Relaxed surfaces of PtAu2 (P-3m1)

Miller indices refer to the conventional cell with roughly a = 2.9 Å, c = 7.0 Å. A slab's termination, or an adsorbate's site, needn't be the most stable one. Unless it was free, the lattice is the bulk crystal's, which may come from another functional.

A (0001) slab with H added as an adsorbate (Au28HPt14), relaxed in r2SCAN with the first 21 atoms held:
43
Lattice="-1.4275 7.4175 0 -7.1375 2.4725 0 0 0 25.9803" pbc="T T F"
Au -1.427 0.824 5.854
Au -5.71 3.297 5.854
Au -2.855 3.297 5.854
Au -7.137 5.769 5.854
Au -4.282 5.769 5.854
Au -1.427 5.769 5.854
Au -5.71 8.242 5.854
Pt 0 0 8.214
Pt -4.282 2.472 8.214
Pt -1.427 2.472 8.214
Pt -5.71 4.945 8.214
Pt -2.855 4.945 8.214
Pt -7.137 7.417 8.214
Pt -4.282 7.417 8.214
Au -2.855 1.648 10.543
Au -7.137 4.121 10.543
Au -4.282 4.121 10.543
Au -1.427 4.121 10.543
Au -5.71 6.593 10.543
Au -2.855 6.593 10.543
Au -7.137 9.066 10.543
Au -1.427 0.824 12.943
Au -5.705 3.299 12.964
Au -2.859 3.3 12.964
Au -7.133 5.769 12.952
Au -4.283 5.764 12.964
Au -1.43 5.765 12.952
Au -5.712 8.245 12.952
Pt -4.278 2.47 15.316
Pt -1.424 2.466 15.286
Pt -5.714 4.943 15.316
Pt -2.855 4.95 15.316
Pt -7.137 7.417 15.297
Pt -4.278 7.424 15.286
Pt -1.435 7.418 15.286
Au -2.885 1.664 17.699
Au -7.109 4.139 17.699
Au -4.282 4.121 17.69
Au -1.427 4.124 17.659
Au -5.713 6.592 17.659
Au -2.854 6.56 17.699
Au -7.134 9.064 17.659
H -1.427 0.824 18.54

A (0001) slab with H added as an adsorbate (Au28HPt14), relaxed in r2SCAN with the first 21 atoms held:
43
Lattice="-1.4275 7.4175 0 -7.1375 2.4725 0 0 0 25.9803" pbc="T T F"
Au -1.427 0.824 5.854
Au -5.71 3.297 5.854
Au -2.855 3.297 5.854
Au -7.137 5.769 5.854
Au -4.282 5.769 5.854
Au -1.427 5.769 5.854
Au -5.71 8.242 5.854
Pt 0 0 8.214
Pt -4.282 2.472 8.214
Pt -1.427 2.472 8.214
Pt -5.71 4.945 8.214
Pt -2.855 4.945 8.214
Pt -7.137 7.417 8.214
Pt -4.282 7.417 8.214
Au -2.855 1.648 10.543
Au -7.137 4.121 10.543
Au -4.282 4.121 10.543
Au -1.427 4.121 10.543
Au -5.71 6.593 10.543
Au -2.855 6.593 10.543
Au -7.137 9.066 10.543
Au -1.433 0.828 12.949
Au -5.704 3.299 12.949
Au -1.428 5.763 12.949
Au -2.855 3.297 12.959
Au -7.136 5.768 12.955
Au -4.282 5.771 12.955
Au -5.712 8.241 12.955
Pt 0 0 15.259
Pt -4.286 2.466 15.302
Pt -1.42 2.472 15.302
Pt -5.708 4.942 15.303
Pt -2.858 4.951 15.302
Pt -7.14 7.417 15.303
Pt -4.281 7.42 15.303
Au -2.876 1.653 17.662
Au -7.138 4.134 17.71
Au -4.268 4.136 17.662
Au -1.421 4.101 17.662
Au -5.71 6.593 17.662
Au -2.866 6.586 17.71
Au -7.126 9.06 17.71
H 0 0 18.597

A (0001) slab with H added as an adsorbate (Au28HPt14), relaxed in r2SCAN with the first 21 atoms held:
43
Lattice="-1.4275 7.4175 0 -7.1375 2.4725 0 0 0 25.9803" pbc="T T F"
Au -1.427 0.824 5.854
Au -5.71 3.297 5.854
Au -2.855 3.297 5.854
Au -7.137 5.769 5.854
Au -4.282 5.769 5.854
Au -1.427 5.769 5.854
Au -5.71 8.242 5.854
Pt 0 0 8.214
Pt -4.282 2.472 8.214
Pt -1.427 2.472 8.214
Pt -5.71 4.945 8.214
Pt -2.855 4.945 8.214
Pt -7.137 7.417 8.214
Pt -4.282 7.417 8.214
Au -2.855 1.648 10.543
Au -7.137 4.121 10.543
Au -4.282 4.121 10.543
Au -1.427 4.121 10.543
Au -5.71 6.593 10.543
Au -2.855 6.593 10.543
Au -7.137 9.066 10.543
Au -2.856 3.298 12.949
Au -4.281 5.769 12.949
Au -1.428 5.768 12.949
Au -5.71 8.242 12.943
Au -1.428 0.824 12.957
Au -5.709 3.296 12.957
Au -7.137 5.77 12.957
Pt -0.001 0.011 15.302
Pt -4.278 2.47 15.287
Pt -1.418 2.468 15.302
Pt -5.718 4.938 15.302
Pt -2.855 4.945 15.282
Pt -7.137 7.423 15.287
Pt -4.287 7.415 15.287
Au -2.867 1.648 17.66
Au -7.137 4.121 17.695
Au -4.266 4.118 17.657
Au -1.433 4.136 17.657
Au -5.704 6.604 17.66
Au -2.865 6.581 17.657
Au -7.131 9.056 17.66
H -7.137 4.121 19.269

A (0001) slab with O2H added as an adsorbate (Au28HO2Pt14), relaxed in r2SCAN with the first 21 atoms held:
45
Lattice="-1.4275 7.4175 0 -7.1375 2.4725 0 0 0 25.9803" pbc="T T F"
Au -1.427 0.824 5.854
Au -5.71 3.297 5.854
Au -2.855 3.297 5.854
Au -7.137 5.769 5.854
Au -4.282 5.769 5.854
Au -1.427 5.769 5.854
Au -5.71 8.242 5.854
Pt 0 0 8.214
Pt -4.282 2.472 8.214
Pt -1.427 2.472 8.214
Pt -5.71 4.945 8.214
Pt -2.855 4.945 8.214
Pt -7.137 7.417 8.214
Pt -4.282 7.417 8.214
Au -2.855 1.648 10.543
Au -7.137 4.121 10.543
Au -4.282 4.121 10.543
Au -1.427 4.121 10.543
Au -5.71 6.593 10.543
Au -2.855 6.593 10.543
Au -7.137 9.066 10.543
Au -1.428 0.827 12.944
Au -5.709 3.289 12.947
Au -7.14 5.766 12.937
Au -4.282 5.768 12.949
Au -1.43 5.769 12.947
Au -5.705 8.24 12.943
Au -2.856 3.305 12.955
Pt -4.274 2.468 15.275
Pt -1.431 2.467 15.283
Pt -5.707 4.938 15.263
Pt -2.855 4.965 15.32
Pt -7.141 7.411 15.267
Pt -4.275 7.413 15.298
Pt -1.435 7.406 15.291
Au -7.127 4.103 17.62
Au -5.744 6.563 17.62
Au -7.126 9.029 17.632
Au -2.877 1.657 17.653
Au -4.311 4.088 17.654
Au -1.422 4.079 17.658
Au -2.86 6.537 17.682
O -2.837 6.905 19.756
O -3.678 8.015 20.063
H -4.504 7.578 20.326

A (0001) slab with O2H added as an adsorbate (Au28HO2Pt14), relaxed in r2SCAN with the first 21 atoms held:
45
Lattice="-1.4275 7.4175 0 -7.1375 2.4725 0 0 0 25.9803" pbc="T T F"
Au -1.427 0.824 5.854
Au -5.71 3.297 5.854
Au -2.855 3.297 5.854
Au -7.137 5.769 5.854
Au -4.282 5.769 5.854
Au -1.427 5.769 5.854
Au -5.71 8.242 5.854
Pt 0 0 8.214
Pt -4.282 2.472 8.214
Pt -1.427 2.472 8.214
Pt -5.71 4.945 8.214
Pt -2.855 4.945 8.214
Pt -7.137 7.417 8.214
Pt -4.282 7.417 8.214
Au -2.855 1.648 10.543
Au -7.137 4.121 10.543
Au -4.282 4.121 10.543
Au -1.427 4.121 10.543
Au -5.71 6.593 10.543
Au -2.855 6.593 10.543
Au -7.137 9.066 10.543
Au -1.429 0.833 12.948
Au -5.708 3.295 12.943
Au -7.139 5.775 12.937
Au -4.28 5.776 12.941
Au -1.427 5.768 12.935
Au -2.869 3.298 12.956
Au -5.701 8.24 12.967
Pt -7.135 2.48 15.27
Pt -4.297 2.47 15.317
Pt -1.438 2.484 15.269
Pt -5.702 4.961 15.262
Pt -2.853 4.965 15.287
Pt -7.145 7.431 15.287
Pt -4.266 7.42 15.311
Au -1.442 4.082 17.6
Au -7.117 4.189 17.601
Au -4.284 4.193 17.645
Au -7.095 9.145 17.646
Au -2.865 1.69 17.69
Au -5.72 6.633 17.651
Au -2.899 6.684 17.656
O -1.38 6.494 19.436
O -1.474 5.12 19.906
H -7.751 7.484 20.341
